Relaxed structures: Cmcm InBr(110) on F-43m GaAs(110)

3 cells of InBr(110) on 4 of GaAs(110), with [1-12] along [1-10]; the film is strained by +1.6% and +0.2% in the plane and −0.7% along its normal. The learned potential PET-MAD placed the film on the substrate, for up to three pairs of terminations. DFT then relaxed up to 6 Å on each side of the interface, with the rest of the substrate held and the rest of the film rigid, and the same atoms of each slab alone.

The interface (48 As, 36 Br, 48 Ga and 36 In atoms), relaxed in r2SCAN+rVV10:
168
Lattice="7.9899 0 0 0 11.2994 0 0 0 64" pbc="T T F"
As 3.987 1.229 7.763
As 7.982 1.229 7.763
As 3.987 6.878 7.763
As 7.982 6.878 7.763
Ga 1.99 2.421 8.432
Ga 5.985 2.421 8.432
Ga 1.99 8.071 8.432
Ga 5.985 8.071 8.432
Ga 3.994 0.015 9.916
Ga 7.989 0.015 9.916
Ga 3.994 5.665 9.916
Ga 7.989 5.665 9.916
As 1.995 4.246 10.016
As 5.99 4.246 10.016
As 1.995 9.896 10.016
As 5.99 9.896 10.016
As 3.994 1.387 11.982
As 7.989 1.387 11.982
Ga 1.997 2.811 12.013
Ga 5.992 2.811 12.013
As 3.994 7.037 11.982
As 7.989 7.037 11.982
Ga 1.997 8.46 12.013
Ga 5.992 8.46 12.013
Ga 0 0 13.995
Ga 3.995 0 13.995
As 1.998 4.237 13.995
As 5.992 4.237 13.995
Ga 0 5.65 13.995
Ga 3.995 5.65 13.995
As 1.998 9.887 13.995
As 5.992 9.887 13.995
As 0 1.412 15.993
As 3.995 1.412 15.993
Ga 1.998 2.825 15.993
Ga 5.992 2.825 15.993
As 0 7.062 15.993
As 3.995 7.062 15.993
Ga 1.998 8.475 15.993
Ga 5.992 8.475 15.993
Ga 0 0 17.99
Ga 3.995 0 17.99
As 1.998 4.237 17.99
As 5.992 4.237 17.99
Ga 0 5.65 17.99
Ga 3.995 5.65 17.99
As 1.998 9.887 17.99
As 5.992 9.887 17.99
As 0 1.412 19.988
As 3.995 1.412 19.988
Ga 1.998 2.825 19.988
Ga 5.992 2.825 19.988
As 0 7.062 19.988
As 3.995 7.062 19.988
Ga 1.998 8.475 19.988
Ga 5.992 8.475 19.988
Ga 0 0 21.985
Ga 3.995 0 21.985
As 1.998 4.237 21.985
As 5.992 4.237 21.985
Ga 0 5.65 21.985
Ga 3.995 5.65 21.985
As 1.998 9.887 21.985
As 5.992 9.887 21.985
As 0 1.412 23.983
As 3.995 1.412 23.983
Ga 1.998 2.825 23.983
Ga 5.992 2.825 23.983
As 0 7.062 23.983
As 3.995 7.062 23.983
Ga 1.998 8.475 23.983
Ga 5.992 8.475 23.983
Ga 3.98 11.249 25.935
Ga 0.016 0.025 25.991
As 1.982 4.237 26
As 6.005 4.228 25.98
Ga 3.996 5.623 25.953
Ga 7.985 5.668 26.007
As 1.971 9.857 25.995
As 6.02 9.888 25.987
As 3.973 1.404 27.879
As 3.99 7.101 27.888
As 0.013 1.437 28.017
Ga 5.964 2.832 27.994
Ga 1.975 8.485 28.043
Ga 6.006 8.496 28.007
Ga 2.025 2.892 28.058
As 7.98 6.995 28.081
Ga 4.042 5.637 29.813
Ga 0.101 11.035 29.777
Ga 3.892 11.157 29.768
Ga 7.969 5.388 30.011
As 5.879 4.059 30.103
As 5.942 9.847 30.08
As 2.127 4.157 30.21
As 2.036 9.645 30.184
In 4.009 2.175 31.271
In 4.889 7.696 31.485
Br 7.768 6.778 32.065
In 0.269 0.897 32.278
Br 3.834 9.622 33.303
Br 6.017 2.219 33.434
Br 2.167 1.99 34.025
Br 7.686 10.051 34.065
Br 4.843 5.948 34.371
In 1.764 8.117 34.867
In 7.163 4.428 35.327
In 4.594 0.324 35.521
In 2.583 4.817 36.151
In 7.89 1.016 36.349
In 5.212 8.38 36.279
Br 4.916 3.225 37.241
Br 2.109 10.483 37.18
Br 7.538 6.912 37.335
Br 1.042 3.016 38.532
Br 3.705 6.783 38.532
Br 6.368 10.549 38.532
In 3.329 1.396 39.57
In 5.992 5.162 39.57
In 0.666 8.929 39.57
In 6.628 1.866 40.429
In 1.302 5.633 40.429
In 3.965 9.399 40.429
Br 0.931 0.244 41.461
Br 3.594 4.011 41.461
Br 6.258 7.777 41.461
Br 5.096 0.15 42.724
Br 7.759 3.916 42.724
Br 2.433 7.683 42.724
In 2.057 2.296 43.762
In 4.72 6.062 43.762
In 7.383 9.828 43.762
In 5.356 2.766 44.621
In 0.029 6.533 44.621
In 2.693 10.299 44.621
Br 7.648 1.144 45.653
Br 2.322 4.911 45.653
Br 4.985 8.677 45.653
Br 3.823 1.049 46.917
Br 6.487 4.816 46.917
Br 1.16 8.582 46.917
In 0.784 3.195 47.954
In 3.448 6.962 47.954
In 6.111 10.728 47.954
In 4.083 3.666 48.814
In 6.747 7.432 48.814
In 1.42 11.199 48.814
Br 6.376 2.044 49.845
Br 1.049 5.81 49.845
Br 3.713 9.577 49.845
Br 2.551 1.949 51.109
Br 5.214 5.716 51.109
Br 7.878 9.482 51.109
In 4.835 0.32 52.018
In 7.498 4.087 52.018
In 2.172 7.853 52.018
In 0.047 0.888 53.234
In 2.71 4.654 53.234
In 5.374 8.421 53.234
Br 5.116 2.946 54.168
Br 7.779 6.712 54.168
Br 2.453 10.479 54.168
Br 1.248 2.859 55.341
Br 3.911 6.626 55.341
Br 6.575 10.392 55.341
In 3.537 1.232 56.205
In 6.2 4.999 56.205
In 0.874 8.765 56.205

The strained slab of Cmcm InBr(110) alone (36 Br and 36 In atoms), relaxed in r2SCAN+rVV10:
72
Lattice="7.9899 0 0 0 11.2994 0 0 0 38.4" pbc="T T F"
In 1.162 0.086 7.238
In 3.823 3.853 7.238
In 6.489 7.619 7.237
Br 6.118 2.238 8.082
Br 0.794 6.003 8.081
Br 3.457 9.77 8.081
Br 2.272 2.127 9.248
Br 4.936 5.894 9.248
Br 7.6 9.661 9.247
In 4.679 0.433 10.184
In 7.342 4.199 10.184
In 2.015 7.966 10.184
In 7.867 1.001 11.368
In 2.54 4.768 11.368
In 5.203 8.534 11.367
Br 4.822 3.154 12.285
Br 7.485 6.921 12.285
Br 2.159 10.687 12.285
Br 1.009 3.032 13.552
Br 3.672 6.798 13.552
Br 6.336 10.565 13.552
In 3.296 1.411 14.589
In 5.96 5.178 14.589
In 0.633 8.944 14.589
In 6.596 1.882 15.449
In 1.269 5.649 15.449
In 3.932 9.415 15.449
Br 0.898 0.26 16.48
Br 3.562 4.027 16.48
Br 6.225 7.793 16.48
Br 5.063 0.165 17.744
Br 7.727 3.932 17.744
Br 2.4 7.698 17.744
In 2.024 2.311 18.782
In 4.687 6.078 18.782
In 7.351 9.844 18.782
In 5.323 2.782 19.641
In 7.987 6.548 19.641
In 2.66 10.315 19.641
Br 7.616 1.16 20.673
Br 2.289 4.926 20.673
Br 4.952 8.693 20.673
Br 3.791 1.065 21.937
Br 6.454 4.832 21.937
Br 1.127 8.598 21.937
In 0.751 3.211 22.974
In 3.415 6.978 22.974
In 6.078 10.744 22.974
In 4.051 3.682 23.834
In 6.714 7.448 23.834
In 1.387 11.214 23.834
Br 6.343 2.06 24.865
Br 1.017 5.826 24.865
Br 3.68 9.593 24.865
Br 2.518 1.965 26.129
Br 5.182 5.731 26.129
Br 7.845 9.498 26.129
In 4.803 0.336 27.038
In 7.466 4.103 27.038
In 2.139 7.869 27.038
In 0.014 0.903 28.253
In 2.678 4.67 28.253
In 5.341 8.436 28.253
Br 5.083 2.961 29.188
Br 7.746 6.728 29.188
Br 2.42 10.494 29.188
Br 1.215 2.875 30.361
Br 3.879 6.641 30.361
Br 6.542 10.408 30.361
In 3.504 1.248 31.225
In 6.168 5.014 31.225
In 0.841 8.781 31.225

The interface (48 As, 36 Br, 48 Ga and 36 In atoms), relaxed in r2SCAN+rVV10:
168
Lattice="7.9899 0 0 0 11.2994 0 0 0 61.44" pbc="T T F"
As 3.987 1.229 6.606
As 7.982 1.229 6.606
As 3.987 6.878 6.606
As 7.982 6.878 6.606
Ga 1.99 2.421 7.275
Ga 5.985 2.421 7.275
Ga 1.99 8.071 7.275
Ga 5.985 8.071 7.275
Ga 3.994 0.015 8.76
Ga 7.989 0.015 8.76
Ga 3.994 5.665 8.76
Ga 7.989 5.665 8.76
As 1.995 4.246 8.859
As 5.99 4.246 8.859
As 1.995 9.896 8.859
As 5.99 9.896 8.859
As 3.994 1.387 10.825
As 7.989 1.387 10.825
As 3.994 7.037 10.825
As 7.989 7.037 10.825
Ga 1.997 2.811 10.857
Ga 5.992 2.811 10.857
Ga 1.997 8.46 10.857
Ga 5.992 8.46 10.857
Ga 0 0 12.839
Ga 3.995 0 12.839
As 1.998 4.237 12.839
As 5.992 4.237 12.839
Ga 0 5.65 12.839
Ga 3.995 5.65 12.839
As 1.998 9.887 12.839
As 5.992 9.887 12.839
As 0 1.412 14.836
As 3.995 1.412 14.836
Ga 1.998 2.825 14.836
Ga 5.992 2.825 14.836
As 0 7.062 14.836
As 3.995 7.062 14.836
Ga 1.998 8.475 14.836
Ga 5.992 8.475 14.836
Ga 0 0 16.834
Ga 3.995 0 16.834
As 1.998 4.237 16.834
As 5.992 4.237 16.834
Ga 0 5.65 16.834
Ga 3.995 5.65 16.834
As 1.998 9.887 16.834
As 5.992 9.887 16.834
As 0 1.412 18.831
As 3.995 1.412 18.831
Ga 1.998 2.825 18.831
Ga 5.992 2.825 18.831
As 0 7.062 18.831
As 3.995 7.062 18.831
Ga 1.998 8.475 18.831
Ga 5.992 8.475 18.831
Ga 0 0 20.828
Ga 3.995 0 20.828
As 1.998 4.237 20.828
As 5.992 4.237 20.828
Ga 0 5.65 20.828
Ga 3.995 5.65 20.828
As 1.998 9.887 20.828
As 5.992 9.887 20.828
As 0 1.412 22.826
As 3.995 1.412 22.826
Ga 1.998 2.825 22.826
Ga 5.992 2.825 22.826
As 0 7.062 22.826
As 3.995 7.062 22.826
Ga 1.998 8.475 22.826
Ga 5.992 8.475 22.826
As 1.992 4.22 24.834
As 5.993 4.213 24.848
Ga 3.997 5.626 24.8
Ga 7.984 5.637 24.803
As 2 9.874 24.84
As 5.987 9.872 24.847
Ga 3.997 11.294 24.819
Ga 7.986 11.283 24.806
As 3.999 1.411 26.825
As 7.979 1.393 26.799
Ga 1.988 2.795 26.843
As 3.995 7.048 26.779
As 7.979 7.125 26.774
Ga 5.998 2.822 26.892
Ga 2.03 8.486 26.882
Ga 5.945 8.5 26.902
Ga 7.947 5.329 28.344
Ga 4.058 5.436 28.576
Ga 0.001 11.025 28.566
Ga 3.982 11.132 28.676
As 1.993 4.164 28.883
As 6.02 4.073 29.037
As 2.007 9.723 28.973
As 5.979 9.737 29.012
Br 7.947 0.97 30.74
Br 3.958 1.321 30.8
Br 4.042 6.771 30.778
In 1.791 3.163 31.552
In 4.862 9.528 31.876
In 6.463 5.305 31.983
In 1.599 9.618 32.039
In 1.66 6.16 32.964
In 6.664 2.296 33.22
Br 6.757 8.12 33.626
Br 4.112 4.524 33.865
Br 1.236 0.763 34.071
Br 5.368 0.425 35.045
Br 0.204 4.455 35.148
Br 2.834 8.083 35.078
In 2.441 2.744 36.153
In 5.104 6.51 36.153
In 7.767 10.277 36.153
In 5.74 3.215 37.013
In 0.413 6.981 37.013
In 3.077 10.748 37.013
Br 0.043 1.593 38.044
Br 2.706 5.359 38.044
Br 5.369 9.126 38.044
Br 4.207 1.498 39.308
Br 6.871 5.264 39.308
Br 1.544 9.031 39.308
In 1.168 3.644 40.346
In 3.832 7.41 40.346
In 6.495 11.177 40.346
In 1.804 0.348 41.205
In 4.467 4.114 41.205
In 7.131 7.881 41.205
Br 6.76 2.492 42.236
Br 1.433 6.259 42.236
Br 4.096 10.025 42.236
Br 2.935 2.398 43.501
Br 5.598 6.164 43.501
Br 0.272 9.931 43.501
In 5.222 0.777 44.538
In 7.886 4.543 44.538
In 2.559 8.31 44.538
In 0.532 1.248 45.397
In 3.195 5.014 45.397
In 5.858 8.781 45.397
Br 5.487 3.392 46.429
Br 0.161 7.159 46.429
Br 2.824 10.925 46.429
Br 1.662 3.297 47.693
Br 4.326 7.064 47.693
Br 6.989 10.83 47.693
In 3.95 1.677 48.73
In 6.613 5.443 48.73
In 1.287 9.21 48.73
In 7.249 2.147 49.59
In 1.922 5.914 49.59
In 4.586 9.68 49.59
Br 1.537 0.541 50.645
Br 4.201 4.307 50.645
Br 6.864 8.074 50.645
Br 5.613 0.492 51.924
Br 0.286 4.259 51.924
Br 2.949 8.025 51.924
In 2.566 2.662 53.19
In 5.229 6.428 53.19
In 7.892 10.195 53.19
In 6.014 3.031 53.687
In 0.687 6.798 53.687
In 3.35 10.564 53.687
Br 0.182 1.502 54.812
Br 2.845 5.269 54.812
Br 5.508 9.035 54.812

The strained slab of Cmcm InBr(110) alone (36 Br and 36 In atoms), relaxed in r2SCAN+rVV10:
72
Lattice="7.9899 0 0 0 11.2994 0 0 0 38.4" pbc="T T F"
Br 1.527 3.352 7.323
Br 4.199 7.115 7.328
Br 6.857 10.885 7.322
In 3.682 1.833 8.441
In 1.021 9.366 8.445
In 6.358 5.593 8.455
In 7.12 2.222 8.882
In 1.803 5.998 8.878
In 4.459 9.758 8.881
Br 1.376 0.639 10.176
Br 4.036 4.405 10.179
Br 6.705 8.175 10.179
Br 5.485 0.555 11.396
Br 0.155 4.322 11.401
Br 2.821 8.088 11.397
In 2.424 2.732 12.477
In 5.088 6.499 12.477
In 7.751 10.265 12.477
In 5.723 3.203 13.336
In 0.397 6.969 13.336
In 3.06 10.736 13.336
Br 0.026 1.581 14.368
Br 2.689 5.347 14.368
Br 5.353 9.114 14.368
Br 4.191 1.486 15.632
Br 6.854 5.253 15.632
Br 1.528 9.019 15.632
In 1.152 3.632 16.67
In 3.815 7.398 16.67
In 6.478 11.165 16.67
In 1.788 0.336 17.529
In 4.451 4.103 17.529
In 7.114 7.869 17.529
Br 6.743 2.481 18.561
Br 1.417 6.247 18.561
Br 4.08 10.014 18.561
Br 2.918 2.386 19.824
Br 5.582 6.152 19.824
Br 0.255 9.919 19.824
In 5.206 0.765 20.862
In 7.869 4.532 20.862
In 2.543 8.298 20.862
In 0.515 1.236 21.721
In 3.178 5.002 21.721
In 5.842 8.769 21.721
Br 5.471 3.38 22.753
Br 0.144 7.147 22.753
Br 2.808 10.913 22.753
Br 1.646 3.286 24.017
Br 4.309 7.052 24.017
Br 6.972 10.819 24.017
In 3.933 1.665 25.054
In 6.597 5.432 25.054
In 1.27 9.198 25.054
In 7.233 2.136 25.914
In 1.906 5.902 25.914
In 4.569 9.669 25.914
Br 1.521 0.529 26.969
Br 4.184 4.296 26.969
Br 6.847 8.062 26.969
Br 5.596 0.481 28.248
Br 0.27 4.247 28.248
Br 2.933 8.014 28.248
In 2.549 2.65 29.514
In 5.212 6.416 29.514
In 7.876 10.183 29.514
In 5.997 3.019 30.011
In 0.67 6.786 30.011
In 3.334 10.552 30.011
Br 0.165 1.49 31.136
Br 2.829 5.257 31.136
Br 5.492 9.023 31.136
